Relaxed structures: Ta(110) on Al2O3(100) (β-gallia structure)

The metal film is strained to fit the substrate, and the learned potential PET-MAD placed it. DFT then relaxed the substrate's upper half and the film's two nearest planes, with the rest of the film rigid.

The substrate's slab alone (32 Al and 48 O atoms), relaxed in r2SCAN+rVV10:
80
Lattice="5.8096 5.6114 0 -5.8096 5.6114 0 0 0 30.2376" pbc="T T F"
O 0 0.238 5.529
O 0 2.686 5.5
O -2.905 5.85 5.529
O 0 5.85 5.529
O 2.905 5.85 5.529
O -2.905 8.297 5.5
O 0 8.297 5.5
O 2.905 8.297 5.5
Al -1.452 1.467 5.748
Al 1.452 1.467 5.748
Al -1.452 7.078 5.748
Al 1.453 7.078 5.748
Al -2.905 4.261 6.349
Al 0 4.261 6.349
Al 2.905 4.261 6.349
Al 0 9.873 6.349
O -4.357 4.24 7.364
O -1.453 4.24 7.364
O 1.452 4.24 7.364
O 4.357 4.24 7.364
O -1.453 1.496 7.562
O 1.452 1.496 7.562
O -1.453 7.108 7.562
O 1.452 7.108 7.562
Al 0 1.459 8.522
Al -2.905 7.07 8.522
Al 0 7.07 8.522
Al 2.905 7.07 8.522
Al -4.357 4.338 9.262
Al -1.452 4.338 9.262
Al 1.452 4.338 9.262
Al 4.357 4.338 9.262
O -2.905 5.516 9.298
O 0 5.516 9.298
O 2.905 5.516 9.298
O 0 11.127 9.298
O -2.905 2.982 9.437
O 0 2.982 9.437
O 2.905 2.982 9.437
O 0 8.594 9.437
O -1.453 4.164 11.191
O 1.452 4.164 11.191
O -1.453 9.776 11.191
O 1.452 9.776 11.191
O -1.453 1.654 11.304
O 1.452 1.654 11.304
O -1.453 7.266 11.304
O 1.452 7.266 11.304
Al -2.905 2.824 11.384
Al -0.001 2.824 11.384
Al 2.904 2.824 11.384
Al -0.001 8.435 11.384
Al -4.357 5.706 12.082
Al -1.452 5.706 12.082
Al 1.453 5.706 12.082
Al 4.358 5.706 12.082
O 0 0.058 13.048
O -2.904 5.669 13.048
O 0 5.669 13.048
O 2.905 5.669 13.048
O -2.905 2.916 13.268
O 0 2.916 13.268
O 2.904 2.916 13.268
O -0.001 8.527 13.268
Al -1.453 2.897 14.28
Al 1.452 2.897 14.28
Al -1.453 8.509 14.28
Al 1.452 8.509 14.28
Al 0 0.082 14.864
Al -2.905 5.693 14.864
Al 0 5.693 14.864
Al 2.905 5.693 14.864
O -4.357 4.475 15.118
O -1.452 4.475 15.118
O 1.452 4.475 15.118
O 4.357 4.475 15.118
O -4.357 6.919 15.093
O -1.453 6.919 15.093
O 1.452 6.919 15.093
O 4.357 6.919 15.093

The strained film alone (36 Ta atoms), relaxed in r2SCAN+rVV10:
36
Lattice="5.8096 5.6114 0 -5.8096 5.6114 0 0 0 30.2376" pbc="T T F"
Ta -0.767 2.29 17.333
Ta 2.461 2.914 17.333
Ta -2.703 4.161 17.333
Ta 0.524 4.784 17.333
Ta 3.752 5.408 17.333
Ta -4.64 6.031 17.333
Ta -1.412 6.655 17.333
Ta 1.815 7.278 17.333
Ta -0.121 9.149 17.333
Ta 0.845 2.599 19.668
Ta -1.092 4.47 19.668
Ta 2.136 5.093 19.668
Ta 5.363 5.717 19.668
Ta -3.028 6.34 19.668
Ta 0.199 6.964 19.668
Ta 3.427 7.587 19.668
Ta -1.737 8.834 19.668
Ta 1.49 9.458 19.668
Ta -0.772 2.282 22.039
Ta 2.456 2.906 22.039
Ta -2.708 4.153 22.039
Ta 0.519 4.776 22.039
Ta 3.747 5.4 22.039
Ta -4.645 6.023 22.039
Ta -1.417 6.647 22.039
Ta 1.81 7.27 22.039
Ta -0.126 9.141 22.039
Ta 0.842 2.594 24.369
Ta -1.094 4.465 24.369
Ta 2.133 5.088 24.369
Ta 5.361 5.712 24.369
Ta -3.031 6.335 24.369
Ta 0.197 6.958 24.369
Ta 3.424 7.582 24.369
Ta -1.74 8.829 24.369
Ta 1.488 9.453 24.369
